Relaxed structures from a DFT study of interstitial O in amorphous In-Ga-Zn oxide (In:Ga:Zn = 2:1:2)

They can include metastable forms and reference structures, such as a clean host or a free molecule. Learned potentials proposed many of the starting structures, and made any amorphous part.

A periodic cell (Ga14In28O92Zn28), relaxed in r2SCAN:
162
Lattice="12.7405 0 0 0 12.7405 0 0 0 12.7405" pbc="T T T"
O 5.959 7.24 0.087
Ga 8.074 11.679 0.242
Ga 3.242 1.415 0.289
O 2.201 12.59 0.338
O 1.323 9.638 0.523
O 11.889 12.008 0.645
In 1.645 4.793 0.661
In 11.037 5.381 0.74
O 12.582 3.664 0.778
Zn 4.233 7.733 0.944
O 0.362 6.484 1.044
O 9.722 7.179 1.01
Ga 8.321 2.536 1.108
O 3.031 3.157 1.057
O 7.824 0.516 1.236
O 10.117 1.885 1.242
In 7.701 6.429 1.29
O 9.377 10.886 1.338
In 4.814 4.297 1.408
O 3.407 5.986 1.411
O 8.976 4.416 1.582
O 6.458 2.739 1.816
In 5.857 0.648 1.886
In 0.21 10.699 1.966
O 7.58 8.474 2.077
In 10.179 0.031 2.169
O 3.78 0.959 2.225
In 9.621 8.946 2.161
O 11.768 8.951 2.419
O 6.325 5.408 2.46
O 4.441 8.647 2.632
O 11.338 5.197 2.833
Zn 12.693 7.092 2.844
In 12.535 3.414 2.873
Zn 3.416 11.937 2.894
O 1.643 4.395 3.029
O 5.397 11.576 2.998
O 0.86 1.652 3.202
Ga 9.733 4.171 3.333
In 6.232 9.406 3.33
O 1.911 10.819 3.323
O 11.61 11.706 3.347
In 2.748 2.486 3.373
Ga 6.619 3.818 3.424
In 2.971 5.919 3.487
O 4.507 3.671 3.57
Zn 2.868 9.072 3.59
O 8.273 3.013 3.734
O 1.707 7.553 3.712
O 9.009 0.078 3.942
O 10.92 2.755 3.997
Zn 12.617 0.357 4.109
O 9.582 9.137 4.305
Zn 11.537 9.232 4.45
Zn 9.075 11.04 4.588
O 9.393 5.499 4.67
O 12.106 7.286 4.704
O 7.146 10.585 4.836
O 3.563 12.334 4.949
O 6.11 1.407 4.989
O 6.511 7.936 5.025
O 3.215 1.002 5.208
In 8.254 1.483 5.226
O 6.476 4.292 5.229
In 5.737 12.096 5.226
O 3.681 6.071 5.353
Ga 10.985 6.079 5.439
Zn 1.024 7.859 5.639
O 2.993 9.305 5.638
In 1.856 11.083 5.601
In 4.774 2.906 5.686
O 0.109 9.809 5.722
O 2.622 3.159 5.784
In 8.493 7.941 5.8
Zn 11.151 2.898 5.873
In 5.68 6.149 5.915
O 0.392 12.659 5.869
Zn 8.289 4.538 5.999
O 11.85 4.728 6.278
O 9.934 11.291 6.348
O 9.246 2.88 6.5
Zn 6.078 9.242 6.549
Zn 2.795 4.964 6.695
O 10.238 7.271 6.651
In 1.655 1.456 6.801
O 7.638 6.166 6.932
O 5.319 10.914 6.909
O 7.521 0.069 6.968
In 11.845 11.139 7.084
O 12.437 2.368 7.202
O 4.731 4.453 7.231
Ga 3.225 8.418 7.244
O 1.816 7.252 7.332
O 4.983 7.659 7.341
O 7.908 9.35 7.337
Ga 8.42 11.176 7.359
O 2.218 11.853 7.554
Ga 12.692 4.263 7.864
O 6.918 2.744 8.074
O 4.661 0.725 8.164
O 1.738 4.565 8.211
Ga 6.465 0.943 8.287
Zn 8.852 2.884 8.436
In 11.118 7.703 8.423
In 4.042 11.37 8.44
O 11.929 9.526 8.483
Ga 5.707 4.006 8.69
Zn 8.235 6.111 8.778
O 3.388 9.396 8.794
O 12.085 12.294 8.754
O 1.716 1.483 8.922
O 12.23 6.032 8.866
In 11.704 1.507 9.145
Ga 5.257 7.235 9.12
O 8.696 11.118 9.158
Zn 1.257 12.297 9.192
O 9.632 1.364 9.309
O 6.308 5.655 9.441
In 1.599 6.293 9.424
O 12.211 3.518 9.539
O 9.111 4.502 9.493
O 9.305 7.596 9.488
Zn 8.093 9.256 9.504
Zn 3.568 1.437 9.655
O 3.697 6.688 9.92
O 6.241 8.547 9.909
O 6.922 0.467 10.041
O 4.851 3.031 9.96
Ga 8.737 12.704 10.081
Zn 12.717 9.816 10.16
Zn 11.338 5.036 10.374
Zn 3.159 8.507 10.51
O 3.925 11.852 10.511
Zn 1.088 2.85 10.584
O 1.212 8.095 10.582
O 1.058 11.265 10.802
Zn 3.552 4.052 11.086
O 12.424 1.482 11.237
O 1.777 4.81 11.218
O 2.76 2.122 11.334
Ga 8.768 4.249 11.318
Zn 5.584 12.418 11.279
Zn 6.195 5.886 11.445
Zn 5.977 2.584 11.598
O 11.407 6.545 11.647
In 9.661 7.736 11.62
O 8.327 9.305 11.616
O 11.352 9.292 11.63
O 9.324 12.227 11.73
O 10.488 4.023 11.881
O 8.143 5.913 11.868
O 7.838 2.843 12.018
In 6.26 9.13 11.953
O 5.189 4.398 12.132
O 4.026 9.145 12.147
In 2.712 10.831 12.074
Zn 0.451 12.725 12.134
Zn 10.684 10.943 12.277
In 0.18 8.043 12.434
O 6.383 11.149 12.549
O 5.098 1.11 12.581
Zn 11.348 2.369 12.563

A periodic cell (Ga14In28O92Zn28), relaxed in HSE06:
162
Lattice="12.7405 0 0 0 12.7405 0 0 0 12.7405" pbc="T T T"
O 5.969 7.257 0.085
Ga 3.241 1.418 0.265
Ga 8.07 11.672 0.253
O 2.215 12.589 0.312
O 1.304 9.642 0.51
O 11.897 11.981 0.632
In 1.646 4.801 0.661
In 11.034 5.383 0.741
O 12.586 3.673 0.789
O 3.035 3.168 1.026
O 0.376 6.492 1.031
O 9.709 7.182 1.016
Zn 4.246 7.74 0.957
Ga 8.328 2.524 1.101
O 7.806 0.501 1.24
O 10.107 1.846 1.234
In 7.696 6.447 1.281
In 4.811 4.295 1.409
O 3.418 5.984 1.425
O 9.37 10.877 1.353
O 8.992 4.391 1.594
O 6.478 2.724 1.824
In 5.842 0.653 1.864
In 0.198 10.687 1.961
O 7.586 8.462 2.11
In 10.169 0.016 2.179
O 3.769 0.973 2.203
In 9.614 8.94 2.176
O 6.34 5.394 2.423
O 11.752 8.955 2.436
O 4.448 8.675 2.64
O 11.353 5.22 2.815
Zn 12.681 7.09 2.842
In 12.548 3.439 2.875
Zn 3.405 11.953 2.883
O 1.66 4.395 3.019
O 5.387 11.613 2.997
O 0.865 1.688 3.223
Ga 9.746 4.178 3.335
In 6.237 9.398 3.339
O 1.901 10.825 3.312
O 11.626 11.738 3.319
In 2.755 2.487 3.355
Ga 6.638 3.825 3.406
O 4.519 3.64 3.547
In 2.957 5.928 3.482
Zn 2.855 9.082 3.577
O 1.707 7.552 3.691
O 8.276 3.035 3.78
O 9.025 0.091 3.963
O 10.942 2.8 3.999
Zn 12.644 0.359 4.107
O 9.568 9.14 4.313
Zn 11.524 9.212 4.468
Zn 9.052 11.047 4.61
O 9.418 5.503 4.67
O 12.123 7.284 4.723
O 7.117 10.601 4.818
O 3.532 12.354 4.941
O 6.523 7.943 5.034
O 6.102 1.404 5.054
O 3.199 0.988 5.197
In 8.237 1.48 5.234
O 6.46 4.321 5.202
In 5.703 12.099 5.21
O 3.702 6.045 5.325
Ga 10.987 6.097 5.457
Zn 1.045 7.891 5.634
O 2.934 9.279 5.638
In 1.855 11.085 5.609
In 4.777 2.938 5.656
O 0.095 9.838 5.722
O 2.642 3.161 5.784
In 8.49 7.953 5.818
Zn 11.123 2.928 5.887
In 5.687 6.163 5.91
O 0.419 12.671 5.87
Zn 8.282 4.536 5.963
O 11.822 4.746 6.317
O 9.941 11.279 6.36
O 9.225 2.87 6.505
Zn 6.08 9.258 6.552
Zn 2.809 4.96 6.696
O 10.24 7.303 6.651
In 1.639 1.488 6.772
O 7.646 6.165 6.923
O 5.26 10.91 6.867
O 7.532 0.059 6.992
In 11.845 11.133 7.093
O 12.431 2.383 7.201
O 4.749 4.45 7.22
Ga 3.226 8.418 7.249
O 1.828 7.248 7.333
O 4.984 7.655 7.329
O 7.902 9.367 7.333
Ga 8.438 11.183 7.38
O 2.219 11.778 7.566
Ga 12.691 4.266 7.874
O 6.914 2.734 8.098
O 4.674 0.687 8.2
O 1.73 4.581 8.209
Ga 6.469 0.932 8.296
Zn 8.847 2.867 8.448
In 11.113 7.702 8.427
In 4.041 11.352 8.449
O 11.921 9.519 8.485
Ga 5.713 4.012 8.685
O 12.087 12.312 8.73
Zn 8.234 6.099 8.778
O 3.431 9.368 8.8
O 1.727 1.477 8.875
O 12.231 6.047 8.883
In 11.711 1.511 9.146
Ga 5.249 7.238 9.107
O 8.71 11.111 9.171
Zn 1.257 12.296 9.166
O 9.648 1.354 9.321
O 6.302 5.662 9.437
In 1.601 6.3 9.411
O 12.211 3.517 9.539
O 9.101 4.491 9.507
O 9.312 7.585 9.492
Zn 8.1 9.249 9.516
Zn 3.564 1.488 9.611
O 3.696 6.678 9.908
O 6.237 8.537 9.906
O 6.934 0.454 10.045
O 4.852 3.053 9.957
Ga 8.744 12.698 10.09
Zn 12.722 9.803 10.161
Zn 11.34 5.037 10.382
Zn 3.164 8.489 10.517
O 3.947 11.774 10.521
Zn 1.08 2.862 10.604
O 1.214 8.081 10.585
O 1.064 11.261 10.783
Zn 3.555 4.055 11.101
O 12.428 1.483 11.236
O 1.777 4.811 11.231
O 2.762 2.122 11.31
Ga 8.774 4.248 11.33
Zn 5.584 12.404 11.274
Zn 6.197 5.889 11.448
Zn 5.977 2.59 11.598
In 9.662 7.729 11.625
O 8.316 9.271 11.617
O 11.354 9.275 11.632
O 11.393 6.54 11.666
O 9.313 12.202 11.735
O 10.491 4.025 11.893
O 8.142 5.904 11.883
In 6.247 9.131 11.932
O 7.84 2.846 12.022
O 5.195 4.4 12.142
In 2.703 10.825 12.064
Zn 0.45 12.707 12.122
O 4.015 9.14 12.155
Zn 10.677 10.926 12.286
In 0.183 8.038 12.425
O 6.393 11.13 12.541
O 5.095 1.109 12.569
Zn 11.353 2.371 12.575

A periodic cell (Ga14In28O92Zn28, charge -1, net moment 1 μB), relaxed in r2SCAN:
162
Lattice="12.7405 0 0 0 12.7405 0 0 0 12.7405" pbc="T T T"
O 6.09 7.38 0.067
Ga 8.065 11.821 0.304
Ga 3.277 1.341 0.36
O 1.212 9.56 0.521
O 12.007 12.112 0.639
O 2.329 12.403 0.571
O 12.625 3.611 0.719
In 1.645 4.827 0.7
In 11.01 5.418 0.693
O 3.053 3.152 0.995
O 0.285 6.514 0.969
O 9.735 7.284 1.005
Zn 4.377 7.648 1.012
Ga 8.264 2.56 1.094
O 7.746 0.614 1.313
O 10.072 1.914 1.256
In 4.836 4.308 1.327
In 7.729 6.554 1.291
O 3.421 5.971 1.378
O 9.425 11.003 1.355
O 8.957 4.463 1.538
O 6.414 2.824 1.766
In 0.247 10.768 1.972
O 7.595 8.575 2.176
In 9.616 9.049 2.185
In 10.304 0.11 2.251
In 5.94 0.715 2.319
O 3.847 1.04 2.303
O 6.341 5.511 2.4
O 11.748 9.059 2.46
Zn 12.724 7.202 2.746
In 12.551 3.379 2.836
O 11.337 5.12 2.758
O 4.493 8.456 2.752
O 1.639 4.461 3
Zn 3.348 12.048 3.023
O 5.275 11.517 3.078
O 0.953 1.682 3.245
In 2.81 2.622 3.312
Ga 6.67 3.93 3.331
Ga 9.748 4.139 3.271
O 1.928 10.766 3.326
In 6.188 9.491 3.396
O 11.759 11.851 3.391
O 4.544 3.842 3.5
In 3.057 5.959 3.457
Zn 2.897 9.07 3.538
O 8.274 2.996 3.63
O 1.718 7.553 3.682
O 9.017 0.031 3.909
O 10.923 2.688 3.957
Zn 0.065 0.408 4.29
O 9.561 9.203 4.356
O 6.166 1.294 4.496
Zn 11.518 9.242 4.473
O 9.428 5.455 4.632
O 12.067 7.269 4.591
Zn 8.951 11.046 4.667
O 6.543 7.959 5.047
O 6.995 10.69 4.978
In 8.235 1.443 5.143
O 3.361 12.483 5.076
O 6.549 4.306 5.17
O 3.643 6.011 5.373
Ga 11.02 6.035 5.402
O 2.9 2.769 5.55
In 5.488 12.195 5.482
Zn 0.962 7.788 5.56
O 3.152 9.27 5.602
In 1.923 10.96 5.607
In 5.052 2.845 5.655
O 0.12 9.775 5.728
Zn 11.066 2.845 5.844
In 8.516 7.949 5.839
In 5.688 6.147 5.886
Zn 8.34 4.562 5.996
O 0.566 12.599 6.022
O 11.909 4.659 6.169
O 9.928 11.419 6.374
O 9.127 2.845 6.465
Zn 2.861 4.651 6.537
Zn 6.11 9.314 6.529
O 10.295 7.261 6.608
In 2.54 0.965 6.712
O 4.836 1.18 6.949
O 7.666 6.163 6.908
O 7.427 0.128 6.965
In 11.862 11.179 7.067
O 4.777 4.441 7.163
Ga 3.239 8.308 7.157
O 5.353 10.918 7.184
O 12.131 2.33 7.308
O 1.709 7.329 7.27
O 5.005 7.609 7.282
O 7.948 9.401 7.34
Ga 8.39 11.273 7.377
O 2.399 11.582 7.671
Ga 12.665 4.094 7.813
O 1.707 4.545 8.006
Ga 6.206 0.932 8.308
O 6.832 2.733 8.259
Zn 8.781 2.808 8.434
In 11.115 7.729 8.418
O 11.884 9.568 8.474
O 1.866 1.419 8.641
Ga 5.63 4.039 8.713
O 12.141 5.975 8.762
Zn 8.218 6.098 8.773
In 4.076 11.001 8.774
O 3.502 8.989 8.879
O 12.136 12.186 8.896
Ga 5.159 7.282 9.086
Zn 1.354 12.339 9.145
In 11.74 1.486 9.192
In 1.492 6.285 9.184
O 8.725 11.154 9.164
O 4.616 0.315 9.341
O 9.672 1.366 9.313
O 6.28 5.692 9.411
O 9.28 7.612 9.439
O 9.119 4.482 9.465
Zn 8.075 9.286 9.472
O 12.35 3.525 9.624
Zn 3.336 1.69 9.848
O 3.663 6.447 9.868
O 6.219 8.507 9.897
O 6.978 0.523 10.031
O 4.586 3.201 9.982
Zn 12.364 10.368 10.122
Ga 8.741 12.739 10.097
Zn 11.281 5.028 10.294
O 1.206 7.87 10.537
Zn 3.072 8.248 10.662
O 1.205 11.323 10.806
Zn 3.662 4.712 10.916
O 4.35 10.985 10.866
Zn 0.942 2.987 11.002
Zn 5.548 12.49 11.19
O 12.313 1.431 11.272
Ga 8.763 4.258 11.296
O 1.788 4.771 11.291
Zn 6.325 6.061 11.4
O 2.292 1.64 11.479
O 8.239 9.344 11.548
Zn 5.885 2.689 11.596
O 11.315 6.595 11.567
In 9.589 7.807 11.586
O 11.304 9.44 11.571
O 8.225 5.957 11.839
O 9.319 12.322 11.773
O 10.492 4.035 11.858
In 6.116 9.315 11.855
O 7.783 2.892 11.997
Zn 0.692 0.107 12.143
O 5.254 4.58 12.067
In 2.701 10.657 12.222
In 0.091 8.055 12.271
O 3.919 8.871 12.273
O 5.016 1.183 12.431
Zn 10.703 11.081 12.369
Zn 11.258 2.344 12.564
O 6.412 11.262 12.572

A periodic cell (Ga14In28O92Zn28, charge -1, net moment 1 μB), relaxed in HSE06:
162
Lattice="12.7405 0 0 0 12.7405 0 0 0 12.7405" pbc="T T T"
O 6.075 7.333 0.084
Ga 3.253 1.359 0.333
Ga 8.034 11.788 0.359
O 1.237 9.578 0.494
O 2.296 12.437 0.545
O 11.96 12.056 0.641
In 1.652 4.835 0.711
In 11.031 5.421 0.703
O 12.623 3.629 0.754
O 3.051 3.163 1.02
O 0.307 6.528 0.97
O 9.723 7.262 1.014
Zn 4.344 7.69 0.994
Ga 8.26 2.539 1.091
O 10.045 1.854 1.245
O 7.691 0.592 1.323
In 7.728 6.538 1.292
In 4.832 4.316 1.353
O 3.429 5.986 1.406
O 9.4 10.973 1.389
O 8.967 4.43 1.552
O 6.428 2.823 1.779
In 0.248 10.741 1.956
In 10.321 0.067 2.238
O 7.594 8.562 2.169
In 9.614 9.018 2.195
In 5.906 0.742 2.333
O 3.828 1.04 2.303
O 6.356 5.496 2.399
O 11.742 9.048 2.46
O 4.5 8.517 2.726
O 11.345 5.15 2.756
Zn 12.72 7.193 2.759
In 12.562 3.415 2.861
O 1.649 4.473 3.012
Zn 3.336 12.055 3.029
O 5.273 11.546 3.13
O 0.95 1.722 3.271
In 2.808 2.628 3.3
Ga 6.687 3.927 3.331
Ga 9.76 4.147 3.276
O 1.919 10.77 3.319
In 6.203 9.485 3.389
O 11.785 11.847 3.366
O 4.559 3.801 3.501
In 3.038 5.971 3.467
Zn 2.898 9.08 3.536
O 8.282 3.01 3.667
O 1.724 7.56 3.681
O 9.064 0.035 3.919
O 10.939 2.736 3.965
Zn 0.073 0.405 4.268
O 9.557 9.185 4.348
O 6.176 1.29 4.513
Zn 11.515 9.226 4.477
O 9.452 5.455 4.64
O 12.087 7.267 4.619
Zn 8.957 11.042 4.668
O 6.556 7.947 5.046
O 7.005 10.674 4.954
In 8.246 1.436 5.127
O 3.342 12.48 5.089
O 6.537 4.315 5.162
O 3.669 5.978 5.359
Ga 11.03 6.043 5.425
In 5.475 12.169 5.429
O 2.91 2.756 5.549
In 5.044 2.853 5.624
Zn 0.982 7.825 5.569
O 3.114 9.256 5.606
In 1.914 10.957 5.605
O 0.115 9.789 5.727
In 8.517 7.944 5.841
Zn 11.043 2.878 5.863
In 5.697 6.146 5.892
Zn 8.334 4.554 5.968
O 0.567 12.6 6.005
O 11.908 4.674 6.208
O 9.954 11.38 6.37
O 9.106 2.832 6.466
Zn 6.132 9.315 6.516
Zn 2.875 4.632 6.551
O 10.29 7.272 6.611
In 2.506 0.954 6.689
O 4.873 1.165 6.912
O 7.674 6.155 6.905
O 7.485 0.109 6.962
O 5.317 10.905 7.12
In 11.88 11.187 7.069
O 4.796 4.416 7.157
Ga 3.26 8.316 7.166
O 12.072 2.339 7.345
O 1.735 7.341 7.277
O 5.017 7.601 7.284
O 7.956 9.399 7.333
Ga 8.436 11.254 7.388
O 2.361 11.553 7.665
Ga 12.672 4.076 7.833
O 1.701 4.571 8.012
Ga 6.307 0.929 8.262
O 6.862 2.73 8.293
Zn 8.816 2.807 8.442
In 11.11 7.736 8.412
O 11.878 9.566 8.462
O 1.85 1.423 8.588
Ga 5.649 4.038 8.708
In 4.067 11.014 8.721
O 12.15 6.011 8.788
Zn 8.229 6.084 8.773
O 3.552 8.996 8.877
O 12.117 12.205 8.879
O 4.574 0.423 8.996
Ga 5.171 7.298 9.091
Zn 1.34 12.357 9.139
In 11.713 1.49 9.221
In 1.496 6.317 9.172
O 8.749 11.138 9.171
O 9.645 1.351 9.368
O 6.286 5.696 9.41
O 9.295 7.599 9.447
O 9.13 4.477 9.485
Zn 8.092 9.274 9.487
O 12.351 3.531 9.637
Zn 3.315 1.757 9.788
O 3.679 6.465 9.874
O 6.227 8.518 9.919
O 6.909 0.417 10.009
O 4.603 3.231 9.979
Zn 12.344 10.364 10.113
Ga 8.697 12.715 10.117
Zn 11.299 5.034 10.308
O 1.238 7.87 10.55
Zn 3.1 8.267 10.664
O 1.151 11.336 10.8
O 4.183 11.273 10.763
Zn 3.654 4.721 10.916
Zn 0.946 2.996 11.016
O 12.311 1.444 11.29
Ga 8.776 4.247 11.313
O 1.791 4.788 11.329
Zn 5.59 12.461 11.341
O 2.343 1.706 11.447
Zn 6.325 6.016 11.408
Zn 5.865 2.703 11.612
O 11.334 6.588 11.597
In 9.614 7.77 11.59
O 8.281 9.299 11.566
O 11.313 9.413 11.573
O 9.249 12.268 11.791
O 10.498 4.045 11.881
O 8.224 5.941 11.852
In 6.198 9.23 11.908
O 7.78 2.888 12
O 5.233 4.571 12.097
Zn 0.629 0.072 12.152
O 3.975 8.964 12.235
In 2.694 10.716 12.17
In 0.119 8.058 12.269
Zn 10.646 11.031 12.373
O 5.019 1.2 12.471
Zn 11.262 2.36 12.595
O 6.4 11.158 12.639

A periodic cell (Ga14In28O92Zn28, charge -2), relaxed in r2SCAN:
162
Lattice="12.7405 0 0 0 12.7405 0 0 0 12.7405" pbc="T T T"
O 6.106 7.396 0.061
Ga 8.069 11.797 0.327
Ga 3.275 1.326 0.359
O 1.198 9.568 0.506
O 12.008 12.11 0.636
O 2.347 12.376 0.577
O 12.614 3.629 0.735
In 1.649 4.82 0.681
In 11.01 5.426 0.688
O 3.045 3.14 0.992
O 0.292 6.511 0.953
O 9.736 7.299 1
Zn 4.4 7.619 1.026
Ga 8.286 2.557 1.108
O 7.784 0.606 1.342
O 10.096 1.92 1.257
In 4.849 4.269 1.291
In 7.729 6.569 1.283
O 3.441 5.937 1.358
O 9.444 10.993 1.368
O 8.989 4.484 1.538
O 6.433 2.819 1.762
In 0.246 10.76 1.967
In 10.316 0.108 2.244
O 7.609 8.559 2.218
In 9.625 9.046 2.207
In 5.924 0.699 2.256
O 3.833 1.038 2.313
O 6.34 5.505 2.37
O 11.753 9.044 2.472
In 12.551 3.406 2.846
O 11.355 5.175 2.765
Zn 12.707 7.159 2.755
O 4.5 8.426 2.777
O 1.645 4.465 2.995
Zn 3.34 12.04 3.02
O 5.263 11.507 3.06
O 0.936 1.691 3.24
In 2.801 2.621 3.308
Ga 6.666 3.936 3.318
Ga 9.756 4.184 3.277
O 1.922 10.756 3.327
In 3.079 5.956 3.432
In 6.186 9.507 3.392
O 11.773 11.851 3.386
O 4.552 3.833 3.484
Zn 2.884 9.064 3.508
O 8.283 3.027 3.62
O 1.721 7.533 3.639
O 9.078 0.049 3.942
O 10.917 2.74 3.954
Zn 0.079 0.404 4.293
O 9.574 9.216 4.379
O 6.176 1.294 4.451
Zn 11.535 9.236 4.484
O 9.435 5.486 4.645
O 12.097 7.277 4.623
Zn 8.961 11.062 4.693
O 7.004 10.713 4.965
In 8.217 1.46 5.118
O 6.545 7.973 5.057
O 3.35 12.481 5.069
O 6.548 4.328 5.154
O 3.644 6.004 5.352
Ga 11.031 6.055 5.427
O 2.886 2.781 5.533
Zn 1.023 7.81 5.546
In 5.49 12.221 5.49
In 5.048 2.862 5.622
O 3.046 9.207 5.597
In 1.924 10.967 5.623
O 0.112 9.791 5.744
Zn 11.043 2.853 5.842
In 5.679 6.16 5.888
In 8.518 7.964 5.854
Zn 8.334 4.576 5.993
O 0.56 12.604 6.03
O 11.906 4.661 6.172
O 9.912 11.435 6.416
O 9.105 2.851 6.453
Zn 2.852 4.652 6.519
Zn 6.107 9.318 6.524
O 10.293 7.273 6.628
In 2.572 0.971 6.727
O 4.833 1.213 6.892
O 7.662 6.174 6.911
O 7.372 0.122 6.985
O 5.26 10.877 7.126
In 11.859 11.191 7.073
O 4.772 4.457 7.151
Ga 3.224 8.329 7.194
O 12.088 2.329 7.309
O 1.713 7.315 7.286
O 4.987 7.612 7.285
O 7.936 9.418 7.351
Ga 8.363 11.296 7.402
O 2.407 11.574 7.679
Ga 12.662 4.075 7.807
O 1.703 4.531 7.99
O 6.822 2.738 8.219
Ga 6.148 0.947 8.341
Zn 8.765 2.793 8.428
In 11.122 7.731 8.439
O 11.866 9.577 8.484
O 1.838 1.433 8.63
Ga 5.629 4.04 8.696
O 12.137 5.97 8.764
Zn 8.217 6.101 8.779
In 4.098 11.022 8.819
O 3.496 9.004 8.902
O 12.138 12.182 8.91
Ga 5.155 7.266 9.084
Zn 1.364 12.348 9.138
In 11.746 1.484 9.197
In 1.496 6.26 9.186
O 8.616 11.199 9.2
O 4.641 0.276 9.313
O 9.678 1.37 9.315
O 6.281 5.686 9.405
O 9.274 7.622 9.439
O 9.106 4.474 9.459
Zn 8.054 9.296 9.489
O 12.366 3.525 9.622
Zn 3.357 1.642 9.816
O 3.662 6.428 9.862
O 6.219 8.477 9.902
O 4.605 3.176 9.961
Ga 8.698 0.052 10.131
O 6.973 0.668 10.114
Zn 12.38 10.376 10.124
Zn 11.302 5.025 10.3
O 1.194 7.852 10.527
Zn 3.063 8.228 10.667
O 1.234 11.314 10.797
Zn 3.682 4.678 10.906
O 4.42 10.895 10.914
Zn 0.99 2.952 10.955
Zn 5.545 12.493 11.236
O 12.333 1.426 11.273
Ga 8.772 4.259 11.294
O 1.805 4.755 11.275
Zn 6.326 6.066 11.402
O 2.33 1.623 11.473
Zn 5.935 2.619 11.531
O 11.303 6.606 11.563
In 9.573 7.825 11.587
O 8.209 9.351 11.551
O 11.301 9.445 11.564
O 10.504 4.037 11.85
O 8.231 5.957 11.835
In 6.05 9.352 11.835
O 9.308 12.319 11.786
O 7.811 2.894 12.017
O 5.284 4.548 12.04
Zn 0.708 0.084 12.136
In 2.732 10.634 12.219
In 0.089 8.057 12.265
O 3.869 8.799 12.309
Zn 10.705 11.087 12.361
O 5.048 1.181 12.507
Zn 11.287 2.351 12.562
O 6.405 11.239 12.684

A periodic cell (Ga14In28O92Zn28, charge -2), relaxed in HSE06:
162
Lattice="12.7405 0 0 0 12.7405 0 0 0 12.7405" pbc="T T T"
O 6.092 7.408 0.063
Ga 3.276 1.329 0.349
Ga 8.056 11.796 0.331
O 1.193 9.571 0.489
O 12.014 12.077 0.619
O 2.354 12.381 0.555
In 1.646 4.817 0.702
In 11.003 5.423 0.7
O 12.61 3.63 0.764
O 3.048 3.14 1.008
O 0.299 6.513 0.953
O 9.708 7.295 1.014
Zn 4.379 7.635 1.027
Ga 8.288 2.546 1.095
O 10.081 1.87 1.245
O 7.754 0.596 1.341
In 4.842 4.277 1.314
In 7.704 6.604 1.279
O 3.439 5.941 1.393
O 9.43 10.984 1.375
O 9.012 4.441 1.542
O 6.444 2.816 1.76
In 0.246 10.748 1.957
In 10.315 0.081 2.236
O 7.603 8.572 2.227
In 9.615 9.043 2.211
In 5.925 0.712 2.287
O 3.841 1.037 2.308
O 6.361 5.494 2.353
O 11.738 9.048 2.474
O 11.363 5.188 2.761
Zn 12.692 7.157 2.758
O 4.499 8.469 2.766
In 12.558 3.421 2.863
O 1.652 4.464 3.005
O 5.281 11.515 3.048
Zn 3.361 12.037 3.022
O 0.945 1.723 3.268
In 2.812 2.62 3.298
Ga 6.678 3.934 3.309
Ga 9.766 4.182 3.279
O 1.92 10.77 3.316
In 3.043 5.969 3.444
In 6.182 9.518 3.386
O 11.79 11.868 3.353
O 4.575 3.794 3.477
Zn 2.879 9.075 3.512
O 1.712 7.545 3.641
O 8.285 3.039 3.651
O 9.1 0.05 3.947
O 10.932 2.772 3.969
Zn 0.094 0.402 4.283
O 9.559 9.21 4.372
O 6.197 1.281 4.458
Zn 11.518 9.224 4.486
O 9.451 5.479 4.648
O 12.095 7.273 4.636
Zn 8.947 11.061 4.701
O 6.989 10.707 4.957
In 8.229 1.458 5.105
O 6.535 4.337 5.142
O 6.545 7.966 5.061
O 3.37 12.466 5.077
O 3.663 5.97 5.334
Ga 11.025 6.065 5.444
O 2.914 2.764 5.527
Zn 1.014 7.854 5.545
In 5.504 12.219 5.504
In 5.062 2.859 5.605
O 3.033 9.222 5.595
In 1.923 10.978 5.619
O 0.107 9.808 5.729
Zn 11.017 2.881 5.869
In 5.681 6.159 5.889
In 8.504 7.965 5.854
Zn 8.323 4.569 5.967
O 0.567 12.593 6.02
O 11.875 4.677 6.22
O 9.926 11.411 6.412
O 9.081 2.836 6.46
Zn 2.873 4.62 6.522
Zn 6.112 9.323 6.521
O 10.28 7.295 6.623
In 2.623 0.957 6.725
O 4.866 1.212 6.87
O 7.662 6.168 6.906
O 7.387 0.095 6.988
O 4.789 4.44 7.146
O 5.249 10.873 7.123
In 11.867 11.197 7.069
Ga 3.234 8.353 7.19
O 12.078 2.331 7.325
O 1.722 7.349 7.272
O 4.979 7.605 7.28
O 7.935 9.417 7.344
Ga 8.389 11.284 7.412
O 2.416 11.574 7.67
Ga 12.671 4.063 7.818
O 1.69 4.577 7.978
Ga 6.164 0.925 8.338
O 6.817 2.72 8.264
Zn 8.758 2.778 8.446
In 11.097 7.751 8.432
O 11.881 9.575 8.466
O 1.879 1.439 8.599
Ga 5.627 4.031 8.7
O 12.131 6.018 8.787
Zn 8.212 6.085 8.778
In 4.097 11.033 8.814
O 3.502 9.017 8.892
O 12.141 12.199 8.889
In 1.48 6.319 9.136
Ga 5.149 7.261 9.075
Zn 1.358 12.366 9.109
In 11.733 1.49 9.206
O 8.688 11.162 9.194
O 4.641 0.284 9.29
O 9.679 1.353 9.327
O 6.268 5.684 9.407
O 9.275 7.608 9.446
O 9.097 4.467 9.473
Zn 8.056 9.281 9.498
O 12.365 3.535 9.622
Zn 3.371 1.651 9.823
O 3.646 6.44 9.845
O 6.204 8.47 9.903
O 4.596 3.205 9.973
Ga 8.717 0.012 10.125
O 6.987 0.576 10.076
Zn 12.401 10.355 10.113
Zn 11.309 5.039 10.309
O 1.196 7.854 10.532
Zn 3.067 8.235 10.657
O 1.238 11.32 10.776
Zn 3.662 4.701 10.903
O 4.398 10.905 10.899
Zn 0.985 2.963 10.971
Zn 5.546 12.489 11.227
O 12.328 1.437 11.271
Ga 8.776 4.261 11.307
O 1.801 4.747 11.327
Zn 6.321 6.064 11.41
O 2.328 1.633 11.47
Zn 5.906 2.665 11.572
O 11.292 6.605 11.599
In 9.572 7.808 11.593
O 8.203 9.31 11.55
O 11.31 9.43 11.554
In 6.044 9.344 11.825
O 9.296 12.29 11.789
O 10.506 4.045 11.859
O 8.221 5.952 11.851
O 7.802 2.9 12.013
Zn 0.703 0.078 12.122
O 5.257 4.571 12.067
In 2.723 10.646 12.205
In 0.094 8.047 12.263
O 3.864 8.818 12.301
Zn 10.694 11.063 12.363
O 5.034 1.189 12.475
Zn 11.288 2.359 12.578
O 6.412 11.216 12.654
